Relaxed point defects in CuIn2Mg4AgAlLiS10 (C2)

Each is one defect in a periodic cell, named by the atoms that it adds and removes. Nearby atoms may have rearranged, and its site needn't be the most stable one. Unless it was free, the lattice is the bulk crystal's, which may come from another functional.

In in place of one S atom (Ag4Al4Cu4In9Li4Mg16S39, charge +1), loosely relaxed in r2SCAN:
80
Lattice="11.2283 0 0.009 5.6037 0 11.4188 -2.8123 -13.7793 5.7049" pbc="T T T"
Cu 5.573 -0.019 0.05
S 9.885 -1.34 1.421
S 4.121 -1.151 1.452
In 2.824 -5.565 2.89
In 8.326 -5.487 2.863
Mg 11.249 -2.793 2.906
Mg 5.483 -2.629 2.851
S -1.357 -9.4 4.051
S 4.298 -9.619 4.187
S 1.25 -7.033 4.191
S 6.857 -6.952 4.224
S 9.793 -4.155 4.337
S 4.215 -4.142 4.337
S 12.531 -1.408 4.405
S 6.936 -1.34 4.355
Mg 0.758 -10.088 4.928
Mg 5.581 -11.018 5.746
Li 11.216 -5.562 5.717
Li 5.617 -5.534 5.734
Mg 2.799 -2.731 5.724
Mg 8.413 -2.71 5.733
Cu 11.192 -0.089 5.72
Cu 5.616 -0.026 5.737
Ag 8.344 -8.287 5.795
In -1.283 -12.283 5.944
Ag 2.83 -8.358 5.853
S 4.11 -12.423 7.069
S 12.633 -4.17 7.13
S 7.02 -4.14 7.136
S 4.278 -1.353 7.104
S 9.875 -1.349 7.149
S 9.943 -6.948 7.245
S 1.17 -9.703 7.279
S 6.96 -9.745 7.322
S 4.394 -6.99 7.255
In 13.951 -0.027 8.506
In 5.56 -13.739 8.594
In -0.353 -13.424 8.64
Mg 2.768 -11.059 8.597
Al 5.656 -8.34 8.587
Al 11.198 -8.255 8.575
In 2.815 -5.578 8.582
In 8.413 -5.552 8.611
Mg 5.599 -2.777 8.569
Mg 11.215 -2.802 8.602
Mg 8.476 -11.087 8.759
S 4.326 -9.641 9.864
S 9.971 -9.599 9.92
S 6.888 -7.001 9.923
S 12.49 -6.98 9.911
S 4.18 -4.111 10.042
S 7.053 -12.466 10.136
S 1.514 -12.429 10.136
S 9.797 -4.134 10.086
S 6.971 -1.333 10.063
S 12.506 -1.312 10.065
Cu 16.425 -0.345 11.07
Mg 5.568 -11.017 11.438
Mg 11.304 -10.998 11.426
Ag 2.783 -8.359 11.419
Li 11.213 -5.566 11.438
Li 5.636 -5.501 11.366
Mg 13.971 -2.708 11.442
Ag 8.383 -8.36 11.475
Mg 8.446 -2.691 11.524
S 9.754 -12.445 12.666
S 4.094 -12.423 12.796
S 4.252 -6.808 12.822
S 7.015 -4.167 12.837
S 12.52 -4.063 12.837
S 6.816 -9.618 13.03
S 12.479 -9.597 13.021
S 9.936 -6.981 12.954
Mg 8.526 -11.025 14.14
Al 5.503 -8.1 14.122
In 5.628 -13.698 14.258
Mg 2.8 -10.982 14.264
Al 11.2 -8.258 14.31
S 12.601 -12.402 15.712
S 7.159 -12.336 15.757

In in place of one S atom (Ag4Al4Cu4In9Li4Mg16S39, charge +3), relaxed in r2SCAN:
80
Lattice="11.2283 0 0.009 5.6037 0 11.4188 -2.8123 -13.7793 5.7049" pbc="T T T"
S 4.336 -1.325 1.366
S 9.936 -1.264 1.433
In 8.435 -5.563 2.847
Mg 5.693 -2.844 2.807
In 2.791 -5.567 2.875
Mg 11.254 -2.779 2.863
In 3.265 -0.358 3.308
S -1.301 -9.609 4.073
S 4.261 -9.591 4.116
S 1.234 -7.037 4.17
S 6.89 -6.958 4.204
S 4.181 -4.093 4.294
S 9.829 -4.135 4.309
S 6.955 -1.356 4.305
S 12.551 -1.32 4.397
Mg 0.721 -10.352 5.097
Mg 5.457 -11.01 5.664
Ag 8.431 -8.357 5.693
Li 11.204 -5.576 5.681
Li 5.614 -5.501 5.673
Mg 8.426 -2.724 5.718
Cu 5.56 -0.119 5.663
Ag 2.758 -8.382 5.77
Mg 2.752 -2.798 5.786
In 9.093 -11.547 6.605
S 4.107 -12.429 7.068
S 12.546 -4.172 7.135
S 7.02 -4.143 7.11
S 4.269 -1.389 7.09
S 9.885 -1.328 7.103
S 6.805 -9.611 7.171
S 9.942 -6.973 7.193
S 4.252 -6.879 7.156
S 1.202 -9.679 7.319
Al 5.502 -8.168 8.448
Mg 2.849 -10.981 8.542
In 14.006 -0.036 8.536
In 5.603 -13.698 8.598
Al 11.191 -8.225 8.565
In 8.432 -5.554 8.55
In 2.752 -5.51 8.612
Mg 5.647 -2.77 8.582
Mg 11.19 -2.766 8.605
Mg 7.626 -10.114 9.396
S 9.947 -9.666 9.807
S 4.435 -9.627 9.82
S 6.945 -7.124 9.832
S 12.49 -6.996 9.919
S 4.247 -4.149 10.033
S 7.071 -12.364 10.128
S 1.575 -12.33 10.136
S 9.787 -4.148 10.059
S 12.584 -1.354 10.066
S 6.971 -1.298 10.092
Cu 16.55 -0.195 11.156
Cu 8.375 -13.775 11.447
Mg 11.21 -10.978 11.416
Ag 2.822 -8.398 11.358
Li 5.666 -5.612 11.352
Li 11.225 -5.563 11.4
Mg 14.092 -2.711 11.444
Cu 11.279 -0.015 11.407
Mg 5.46 -11.122 11.512
Ag 8.502 -8.404 11.545
Mg 8.398 -2.741 11.473
S 9.799 -12.465 12.7
S 4.028 -12.523 12.81
S 4.308 -6.943 12.837
S 6.986 -4.174 12.814
S 12.669 -4.172 12.758
S 6.831 -9.678 12.944
S 9.953 -6.928 12.943
S 12.462 -9.582 12.954
Mg 8.497 -11.06 14.134
Al 5.562 -8.213 14.149
Mg 2.746 -10.996 14.182
In 5.622 -13.739 14.279
Al 11.212 -8.24 14.279
S 7.191 -12.422 15.722
S 12.64 -12.341 15.756

In in place of one S atom (Ag4Al4Cu4In9Li4Mg16S39, charge -1, atomic moments summing to 0.9 μB), relaxed in r2SCAN:
80
Lattice="11.2283 0 0.009 5.6037 0 11.4188 -2.8123 -13.7793 5.7049" pbc="T T T"
S 4.34 -1.351 1.4
S 9.836 -1.407 1.413
In 2.845 -5.524 2.853
In 8.414 -5.542 2.854
Mg 11.261 -2.756 2.903
Mg 5.621 -2.736 2.869
S -1.259 -9.477 4.042
S 4.364 -9.625 4.166
S 6.912 -6.98 4.2
S 1.282 -6.933 4.152
S 9.82 -4.154 4.333
S 4.237 -4.145 4.341
S 6.979 -1.333 4.348
S 12.549 -1.384 4.396
Mg 0.173 -10.775 5.52
Mg 5.638 -11.039 5.732
Ag 2.833 -8.287 5.671
Li 5.629 -5.572 5.697
Li 11.226 -5.564 5.706
Mg 2.792 -2.72 5.7
Mg 8.44 -2.697 5.722
Cu 11.185 -0.051 5.679
Cu 5.647 -0.031 5.743
Ag 8.434 -8.397 5.755
In 9.4 -12.254 6.677
S 4.131 -12.417 7.059
S 7.024 -4.157 7.073
S 12.592 -4.134 7.106
S 4.265 -1.356 7.073
S 9.861 -1.31 7.128
S 9.957 -6.964 7.229
S 4.293 -6.882 7.234
S 1.337 -9.557 7.279
S 6.763 -9.511 7.282
In -0.142 -13.574 8.465
Mg 5.597 -2.782 8.521
In 5.611 -13.724 8.57
Mg 2.79 -11.038 8.592
Al 11.23 -8.26 8.568
Al 5.511 -8.199 8.59
In 8.415 -5.554 8.563
In 2.749 -5.515 8.585
Mg 11.19 -2.757 8.569
Mg 8.247 -10.807 8.729
S 4.293 -9.587 9.891
S 9.988 -9.573 9.914
S 6.848 -6.925 9.906
S 12.473 -6.946 9.929
S 9.81 -4.152 10.039
S 4.181 -4.108 10.022
S 6.966 -1.416 10.004
S 12.539 -1.33 10.006
S 1.56 -12.436 10.123
S 7.016 -12.393 10.136
Cu 16.555 -0.344 11.16
Mg 11.292 -11.035 11.387
Ag 8.41 -8.282 11.402
Li 11.199 -5.56 11.432
Li 5.628 -5.466 11.391
Mg 13.965 -2.711 11.41
Cu 11.233 -0.036 11.436
Mg 5.516 -11.003 11.464
Ag 2.762 -8.307 11.461
Mg 8.472 -2.677 11.469
S 9.69 -12.38 12.649
S 4.096 -12.429 12.84
S 12.595 -4.154 12.815
S 7.035 -4.119 12.814
S 6.872 -9.587 12.928
S 4.343 -6.864 12.852
S 12.501 -9.642 13.007
S 9.965 -6.971 12.953
In 11.126 -13.742 14.154
Mg 8.46 -10.966 14.195
Al 5.617 -8.173 14.167
In 5.615 -13.703 14.338
Mg 2.799 -11.018 14.345
Al 11.239 -8.281 14.287
S 12.598 -12.492 15.705
S 7.198 -12.375 15.742

In in place of one S atom (Ag4Al4Cu4In9Li4Mg16S39, charge -3), loosely relaxed in r2SCAN:
80
Lattice="11.2283 0 0.009 5.6037 0 11.4188 -2.8123 -13.7793 5.7049" pbc="T T T"
S 9.784 -1.338 1.431
S 4.16 -1.209 1.42
Mg 5.584 -2.754 2.668
In 2.783 -5.563 2.809
In 8.472 -5.572 2.957
Mg 11.094 -2.7 3.003
S 4.272 -9.688 4.137
S -1.271 -9.615 4.143
S 1.268 -7.005 4.17
S 6.841 -6.999 4.204
S 4.278 -4.152 4.177
S 6.852 -1.329 4.256
S 12.616 -1.278 4.292
S 9.764 -4.126 4.465
Mg -0.036 -11.115 5.614
Mg 2.96 -2.645 5.556
Mg 5.574 -11.005 5.71
Ag 2.761 -8.377 5.71
Ag 8.458 -8.284 5.725
Li 5.591 -5.552 5.707
Li 11.201 -5.629 5.716
Cu 8.273 -13.73 5.797
Mg 8.306 -2.623 5.761
S 12.842 -4.224 6.806
S 10.015 -1.326 6.867
S 6.868 -4.056 7.046
S 4.271 -1.26 7.045
S 4.098 -12.405 7.058
S 9.657 -12.353 7.066
S 1.197 -9.691 7.206
S 6.841 -9.591 7.221
S 4.3 -7.002 7.189
S 9.921 -6.944 7.234
Mg 11.526 -2.742 8.195
Mg 2.787 -10.963 8.542
Mg 8.366 -10.927 8.548
Al 11.166 -8.279 8.477
In 2.765 -5.562 8.514
In 5.552 -13.711 8.602
In -0.009 -13.564 8.582
Al 5.594 -8.254 8.56
Mg 5.564 -2.704 8.565
In 8.541 -5.167 8.744
In 9.185 -1.174 9.35
S 4.344 -9.639 9.85
S 12.496 -7.033 9.837
S 6.804 -6.904 9.824
S 9.921 -9.579 9.856
S 12.678 -1.195 9.903
S 7.072 -12.357 10.027
S 4.133 -4.15 9.988
S 1.492 -12.31 10.104
S 6.702 -1.359 10.205
In 10.285 -3.733 10.393
Cu 8.474 -13.686 11.317
Ag 8.294 -8.225 11.316
Mg 13.952 -2.698 11.343
Cu 2.851 -13.681 11.412
Mg 11.222 -10.911 11.408
Ag 2.796 -8.35 11.39
Li 5.532 -5.604 11.377
Cu 11.239 -0.006 11.398
Mg 5.521 -11.089 11.474
Li 11.447 -5.805 11.633
Mg 8.097 -2.732 11.68
S 9.754 -12.335 12.706
S 4.184 -12.488 12.795
S 12.727 -4.201 12.844
S 6.878 -9.623 12.923
S 12.506 -9.614 13.004
S 9.914 -7.052 12.952
S 4.305 -7.009 12.952
S 6.737 -4.209 12.993
In 11.323 -13.576 14.226
Mg 2.921 -11.065 14.173
Mg 8.313 -11.1 14.243
Al 5.615 -8.317 14.249
Al 11.186 -8.335 14.309
S 7.053 -12.499 15.743
S 12.742 -12.282 15.795

In in place of one S atom (Ag4Al4Cu4In9Li4Mg16S39, charge +2, atomic moments summing to 0.6 μB), relaxed in r2SCAN:
80
Lattice="11.2283 0 0.009 5.6037 0 11.4188 -2.8123 -13.7793 5.7049" pbc="T T T"
S 4.305 -1.321 1.383
S 9.94 -1.296 1.443
In 8.43 -5.552 2.815
Mg 5.63 -2.758 2.85
In 2.822 -5.551 2.852
Mg 11.278 -2.82 2.897
S 4.308 -9.593 4.113
S -1.3 -9.55 4.082
S 1.265 -6.999 4.136
S 6.885 -6.934 4.166
S 9.826 -4.168 4.315
S 4.209 -4.125 4.303
S 6.983 -1.343 4.347
S 12.556 -1.37 4.382
Mg 0.441 -10.568 5.312
Mg 5.541 -11.007 5.664
Ag 2.722 -8.403 5.697
Ag 8.436 -8.223 5.691
Li 11.247 -5.569 5.679
Li 5.62 -5.524 5.676
Mg 2.808 -2.741 5.725
Mg 8.449 -2.736 5.723
Cu 5.636 -0.078 5.742
S 4.116 -12.422 7.038
S 6.778 -9.505 7.128
S 4.198 -6.862 7.131
S 7.03 -4.157 7.115
S 12.576 -4.117 7.102
S 4.297 -1.38 7.1
S 9.881 -1.287 7.079
S 9.993 -6.962 7.213
S 1.261 -9.665 7.337
In 8.936 -12.378 7.479
Al 5.453 -8.168 8.391
In 13.997 -0.015 8.497
In 0.063 -13.747 8.638
In 5.551 -13.721 8.574
Mg 2.835 -11.044 8.592
Al 11.222 -8.24 8.581
In 8.442 -5.576 8.552
In 2.731 -5.486 8.586
Mg 5.639 -2.782 8.582
Mg 11.195 -2.737 8.566
Mg 7.632 -9.912 9.33
S 9.979 -9.692 9.807
S 4.43 -9.633 9.812
S 6.943 -7.167 9.806
S 12.496 -6.972 9.931
S 7.172 -12.318 9.962
S 4.241 -4.165 10.038
S 9.798 -4.134 10.026
S 12.58 -1.342 10.04
S 1.576 -12.434 10.135
S 6.963 -1.31 10.089
Cu 16.516 -0.208 11.135
Li 5.678 -5.635 11.348
Cu 8.396 -13.77 11.369
Mg 11.267 -11.035 11.409
Ag 2.836 -8.386 11.354
Li 11.248 -5.508 11.404
Mg 14.068 -2.711 11.41
Cu 11.25 -0.049 11.424
Mg 5.532 -11.103 11.461
Mg 8.435 -2.723 11.47
Ag 8.58 -8.425 11.565
S 9.753 -12.434 12.697
S 4.085 -12.458 12.8
S 4.326 -6.944 12.838
S 7.002 -4.176 12.785
S 12.649 -4.101 12.793
S 6.858 -9.657 12.912
S 12.489 -9.597 12.945
S 9.993 -6.914 12.923
Mg 2.779 -10.977 14.23
Mg 8.47 -11.026 14.185
Al 5.583 -8.227 14.166
In 5.613 -13.736 14.283
Al 11.233 -8.253 14.259
S 7.162 -12.423 15.748
S 12.63 -12.378 15.703

In in place of one S atom (Ag4Al4Cu4In9Li4Mg16S39, charge -2, atomic moments summing to 0.4 μB), loosely relaxed in r2SCAN:
80
Lattice="11.2283 0 0.009 5.6037 0 11.4188 -2.8123 -13.7793 5.7049" pbc="T T T"
S 9.819 -1.337 1.437
S 4.188 -1.235 1.426
Mg 5.608 -2.755 2.731
In 2.783 -5.592 2.837
In 8.467 -5.591 2.954
Mg 11.114 -2.74 2.978
S 4.27 -9.679 4.124
S -1.283 -9.615 4.147
S 1.252 -7.001 4.181
S 6.835 -7.001 4.196
S 4.259 -4.164 4.199
S 6.87 -1.321 4.275
S 12.607 -1.303 4.287
S 9.779 -4.142 4.445
Mg -0.035 -11.099 5.619
Mg 2.928 -2.676 5.572
Mg 5.565 -10.997 5.705
Ag 2.761 -8.384 5.704
Ag 8.445 -8.282 5.721
Li 5.593 -5.566 5.697
Li 11.198 -5.622 5.726
Mg 8.314 -2.653 5.741
Cu 8.281 -13.718 5.794
S 12.79 -4.206 6.891
S 9.988 -1.308 6.853
S 6.879 -4.086 7.032
S 4.258 -1.279 7.035
S -1.553 -12.369 7.059
S 4.109 -12.414 7.061
S 1.197 -9.677 7.213
S 6.846 -9.6 7.22
S 4.311 -7.011 7.177
S 9.91 -6.936 7.235
Mg 11.578 -2.567 8.161
Mg 2.785 -10.971 8.537
Mg 8.376 -10.932 8.547
Al 11.166 -8.271 8.484
In 2.808 -5.581 8.515
Mg 5.561 -2.728 8.532
In 5.57 -13.713 8.607
In -0.012 -13.585 8.595
Al 5.589 -8.278 8.557
In 8.477 -5.267 8.728
In 9.147 -1.101 9.302
S 12.489 -6.999 9.832
S 6.791 -6.931 9.844
S 4.33 -9.642 9.854
S 9.928 -9.582 9.856
S 12.684 -1.213 9.943
S 7.081 -12.355 10.032
S 4.15 -4.149 9.991
S 1.495 -12.337 10.092
S 6.686 -1.319 10.138
In 10.225 -3.71 10.374
Cu 8.483 -13.687 11.306
Ag 8.301 -8.258 11.326
Cu 2.849 -13.686 11.428
Mg 11.226 -10.93 11.403
Ag 2.789 -8.33 11.384
Li 5.534 -5.605 11.38
Mg 13.998 -2.7 11.377
Cu 11.238 -0.002 11.407
Mg 5.513 -11.094 11.477
Li 11.485 -5.802 11.648
Mg 8.018 -2.545 11.717
S 9.759 -12.358 12.715
S 4.184 -12.498 12.808
S 6.868 -9.626 12.928
S 4.31 -7.001 12.947
S 9.914 -7.034 12.934
S 6.815 -4.206 12.935
S 12.729 -4.184 12.857
S 12.505 -9.614 12.987
In 11.332 -13.591 14.225
Mg 2.912 -11.065 14.17
Mg 8.317 -11.094 14.236
Al 5.604 -8.32 14.252
Al 11.185 -8.334 14.289
S 7.062 -12.494 15.754
S 12.728 -12.294 15.793

In in place of one Li atom (Ag4Al4Cu4In9Li3Mg16S40, charge +2), loosely relaxed in r2SCAN:
80
Lattice="11.2283 0 0.009 5.6037 0 11.4188 -2.8123 -13.7793 5.7049" pbc="T T T"
S 4.275 -1.308 1.385
S 9.902 -1.313 1.385
In 2.895 -5.623 2.926
In 8.338 -5.484 2.916
Mg 5.605 -2.725 2.852
Mg 11.184 -2.691 2.907
S -1.28 -9.602 4.146
S 4.333 -9.605 4.162
S 6.88 -6.975 4.197
S 1.251 -6.947 4.179
S 4.218 -4.121 4.328
S 9.824 -4.138 4.328
S 6.946 -1.326 4.328
S 12.573 -1.317 4.333
Cu 2.801 -13.771 5.708
Cu 8.416 -13.763 5.711
Mg -0.003 -11.011 5.701
Mg 5.606 -11.009 5.708
Ag 2.802 -8.316 5.71
Ag 8.417 -8.322 5.716
Li 5.622 -5.552 5.701
Li 11.217 -5.552 5.72
Mg 2.802 -2.682 5.708
Mg 8.418 -2.673 5.711
Cu 5.609 -0.008 5.707
Cu 11.224 -0.008 5.715
S -1.495 -12.406 7.04
S 4.12 -12.408 7.051
S 7.014 -4.137 7.096
S 12.619 -4.122 7.098
S 4.263 -1.318 7.09
S 9.89 -1.326 7.094
S 1.269 -9.608 7.249
S 9.958 -6.972 7.225
S 4.356 -6.944 7.232
S 6.884 -9.604 7.268
Al 5.557 -8.328 8.537
In 2.713 -5.626 8.49
In 8.498 -5.484 8.507
Mg 5.651 -2.693 8.515
In -0.01 -13.706 8.557
In 5.595 -13.719 8.568
Mg 2.789 -11.013 8.555
Mg 8.408 -11.022 8.562
Al 11.211 -8.303 8.567
Mg 11.232 -2.724 8.571
S 4.326 -9.617 9.884
S 9.942 -9.634 9.866
S 6.931 -6.991 9.895
S 12.458 -6.964 9.914
S 4.175 -4.133 10.019
S 9.83 -4.121 10.048
S 6.934 -1.312 10.036
S 12.562 -1.307 10.039
S 1.486 -12.417 10.069
S 7.097 -12.424 10.07
Mg 5.603 -11.048 11.413
Mg 11.217 -11.033 11.417
Ag 2.724 -8.377 11.372
In 5.608 -5.574 11.417
Li 11.222 -5.542 11.42
Mg 8.455 -2.622 11.37
Ag 8.487 -8.374 11.468
Mg 13.984 -2.624 11.471
S 4.112 -12.423 12.759
S 9.725 -12.418 12.761
S 7.036 -4.13 12.815
S 12.611 -4.121 12.795
S 6.88 -9.619 12.944
S 4.282 -6.988 12.935
S 9.983 -6.958 12.927
S 12.49 -9.638 12.973
In 5.614 -13.718 14.262
In 11.22 -13.707 14.275
Mg 2.801 -11.02 14.267
Mg 8.42 -11.011 14.272
Al 5.652 -8.329 14.292
Al 11.227 -8.303 14.273
S 7.091 -12.407 15.777
S 12.705 -12.404 15.791

In in place of one Ag atom (Ag3Al4Cu4In9Li4Mg16S40, charge +2), relaxed in r2SCAN:
80
Lattice="11.2283 0 0.009 5.6037 0 11.4188 -2.8123 -13.7793 5.7049" pbc="T T T"
S 4.288 -1.318 1.374
S 9.892 -1.34 1.383
In 8.5 -5.452 2.796
In 2.801 -5.535 2.862
Mg 5.606 -2.738 2.861
Mg 11.254 -2.736 2.854
S -1.322 -9.607 4.211
S 4.347 -9.627 4.187
S 1.26 -6.957 4.206
S 6.928 -6.947 4.209
S 4.21 -4.133 4.321
S 9.841 -4.115 4.342
S 6.936 -1.32 4.341
S 12.564 -1.315 4.344
Cu 2.806 -13.768 5.71
Mg 0.031 -11.106 5.745
Mg 5.579 -11.105 5.668
Ag 2.808 -8.309 5.71
In 8.419 -8.261 5.713
Li 5.572 -5.503 5.73
Li 11.269 -5.506 5.688
Mg 2.803 -2.693 5.707
Mg 8.418 -2.669 5.713
S -1.497 -12.444 7.054
S 4.128 -12.417 7.072
S 6.997 -4.115 7.084
S 12.625 -4.134 7.103
S 4.273 -1.317 7.078
S 9.904 -1.319 7.083
S 1.263 -9.627 7.225
S 6.93 -9.607 7.204
S 4.355 -6.953 7.207
S 9.913 -6.945 7.212
In 2.809 -5.534 8.55
In 0.014 -13.754 8.575
In 5.607 -13.769 8.566
Mg 8.462 -11.077 8.608
Mg 2.801 -11.007 8.556
Al 11.238 -8.343 8.573
Al 5.597 -8.217 8.575
In 8.341 -5.452 8.629
Mg 5.584 -2.735 8.569
Mg 11.231 -2.738 8.563
S 4.378 -9.62 9.823
S 12.456 -6.958 9.847
S 9.923 -9.604 9.881
S 6.914 -6.99 9.918
S 4.205 -4.148 10.034
S 9.838 -4.14 10.038
S 6.947 -1.338 10.04
S 12.55 -1.317 10.049
S 1.486 -12.397 10.067
S 7.08 -12.415 10.067
Ag 2.784 -8.32 11.329
Cu 2.794 -13.766 11.418
Cu 8.419 -13.765 11.417
Mg 5.605 -11.019 11.415
Mg 11.221 -11.017 11.419
Li 5.606 -5.567 11.413
Li 11.223 -5.584 11.42
Mg 8.416 -2.697 11.431
Mg 14.023 -2.697 11.412
Cu 5.606 -0.032 11.417
Ag 8.427 -8.324 11.508
S 4.135 -12.416 12.766
S 9.73 -12.396 12.765
S 7.006 -4.151 12.798
S 12.604 -4.141 12.807
S 4.303 -6.988 12.914
S 6.832 -9.622 13.01
S 12.519 -9.606 12.959
S 9.989 -6.958 12.992
Mg 2.752 -11.077 14.223
In 5.608 -13.768 14.267
In 11.199 -13.754 14.257
Mg 8.413 -11.007 14.274
Al 11.205 -8.344 14.267
Al 5.617 -8.217 14.258
S 7.089 -12.417 15.761
S 12.711 -12.444 15.777

In in place of one Ag atom (Ag3Al4Cu4In9Li4Mg16S40, charge +1, atomic moments summing to 0.7 μB), relaxed in r2SCAN:
80
Lattice="11.2283 0 0.009 5.6037 0 11.4188 -2.8123 -13.7793 5.7049" pbc="T T T"
S 4.277 -1.32 1.383
S 9.898 -1.322 1.384
In 2.799 -5.542 2.846
In 8.452 -5.49 2.796
Mg 5.61 -2.754 2.849
Mg 11.235 -2.744 2.859
S -1.227 -9.675 4.11
S 6.816 -6.879 4.12
S 4.343 -9.61 4.167
S 1.266 -6.969 4.184
S 4.196 -4.126 4.314
S 9.824 -4.134 4.326
S 6.942 -1.338 4.331
S 12.56 -1.318 4.339
Mg 0.041 -11.07 5.721
Mg 5.566 -11.072 5.692
Ag 2.806 -8.308 5.709
In 8.416 -8.261 5.716
Li 5.561 -5.507 5.733
Li 11.278 -5.507 5.684
Mg 2.804 -2.686 5.707
Mg 8.418 -2.694 5.713
Cu 5.608 -0.006 5.698
Cu 11.231 -0.006 5.728
S -1.489 -12.416 7.051
S 4.106 -12.432 7.069
S 7.013 -4.136 7.098
S 12.643 -4.129 7.109
S 4.278 -1.319 7.083
S 9.897 -1.339 7.094
S 1.268 -9.612 7.246
S 4.349 -6.967 7.229
S 6.832 -9.683 7.309
S 10.026 -6.877 7.301
In 5.603 -13.757 8.567
In 0.001 -13.742 8.568
Mg 8.435 -11.06 8.61
Mg 2.798 -11.006 8.563
Al 5.571 -8.269 8.6
Al 11.268 -8.292 8.606
In 2.812 -5.543 8.566
In 8.385 -5.493 8.626
Mg 11.231 -2.755 8.574
Mg 5.605 -2.743 8.562
S 4.321 -9.623 9.886
S 9.954 -9.618 9.864
S 6.878 -6.973 9.904
S 12.512 -6.959 9.921
S 4.216 -4.134 10.029
S 6.941 -1.32 10.039
S 12.56 -1.318 10.04
S 1.481 -12.41 10.068
S 7.087 -12.439 10.085
S 9.821 -4.116 10.06
Mg 5.605 -11.028 11.416
Mg 11.221 -11.018 11.42
Ag 2.795 -8.324 11.428
Ag 8.42 -8.327 11.41
Li 5.606 -5.555 11.413
Li 11.222 -5.559 11.418
Mg 8.4 -2.685 11.435
Mg 14.039 -2.684 11.406
Cu 5.607 -0.006 11.417
Cu 11.219 -0.011 11.422
S 4.128 -12.438 12.75
S 9.734 -12.409 12.765
S 6.997 -4.136 12.803
S 12.62 -4.116 12.78
S 6.889 -9.623 12.949
S 4.337 -6.967 12.929
S 9.933 -6.956 12.918
S 12.489 -9.62 12.977
Mg 2.781 -11.058 14.224
Al 5.64 -8.266 14.232
Al 11.176 -8.292 14.233
In 5.611 -13.755 14.266
In 11.212 -13.743 14.263
Mg 8.417 -11.003 14.268
S 7.109 -12.429 15.763
S 12.704 -12.417 15.781

In in place of one Cu atom (Ag4Al4Cu3In9Li4Mg16S40, charge +2), relaxed in r2SCAN:
80
Lattice="11.2283 0 0.009 5.6037 0 11.4188 -2.8123 -13.7793 5.7049" pbc="T T T"
Cu 5.616 0.001 0.004
S 4.298 -1.328 1.373
S 9.804 -1.405 1.467
In 2.815 -5.586 2.863
In 8.423 -5.591 2.861
Mg 5.617 -2.793 2.857
Mg 11.277 -2.849 2.929
In 2.902 -0.038 2.946
S 4.333 -9.598 4.148
S -1.274 -9.596 4.155
S 1.262 -6.96 4.2
S 6.877 -6.968 4.201
S 9.808 -4.153 4.334
S 4.202 -4.137 4.316
S 6.932 -1.342 4.342
S 12.553 -1.323 4.349
Mg 0.075 -10.912 5.654
Ag 2.808 -8.302 5.711
Ag 8.422 -8.295 5.716
Li 5.61 -5.558 5.696
Li 11.226 -5.559 5.722
Mg 2.803 -2.734 5.707
Mg 8.417 -2.723 5.712
Cu 5.615 -0.001 5.701
Cu 11.222 -0.001 5.723
Mg 5.537 -10.915 5.758
S 4.106 -12.408 7.049
S -1.4 -12.323 7.133
S 7.027 -4.154 7.09
S 12.633 -4.138 7.106
S 4.284 -1.324 7.071
S 9.905 -1.343 7.08
S 4.352 -6.955 7.215
S 9.965 -6.964 7.225
S 1.277 -9.598 7.267
S 6.883 -9.597 7.259
Mg 5.56 -2.847 8.493
In 13.937 -0.039 8.477
Mg 2.799 -10.966 8.564
Mg 8.366 -10.906 8.639
Al 5.602 -8.255 8.569
Al 11.225 -8.255 8.575
In 2.793 -5.585 8.551
In 8.414 -5.59 8.562
Mg 11.22 -2.793 8.566
In 5.514 -13.652 8.654
S 4.34 -9.615 9.862
S 9.963 -9.604 9.882
S 6.874 -6.966 9.912
S 12.496 -6.964 9.918
S 9.826 -4.16 10.02
S 4.2 -4.144 10.023
S 7.035 -1.404 9.955
S 12.539 -1.327 10.049
S 1.501 -12.396 10.08
S 7.101 -12.413 10.085
Mg 5.606 -10.975 11.415
Mg 11.221 -10.992 11.42
Ag 2.806 -8.322 11.412
Ag 8.404 -8.32 11.426
Li 5.605 -5.566 11.414
Li 11.22 -5.575 11.42
Mg 13.955 -2.793 11.377
In 5.609 0 11.417
Mg 8.484 -2.794 11.466
S 4.113 -12.413 12.746
S 9.714 -12.396 12.752
S 12.615 -4.161 12.823
S 7.011 -4.147 12.81
S 4.34 -6.965 12.921
S 9.948 -6.963 12.925
S 6.871 -9.617 12.971
S 12.477 -9.606 12.962
In 5.701 -13.651 14.178
Mg 2.847 -10.908 14.193
Mg 8.416 -10.965 14.267
Al 5.611 -8.256 14.264
Al 11.217 -8.256 14.269
S 12.616 -12.327 15.7
S 7.109 -12.407 15.783
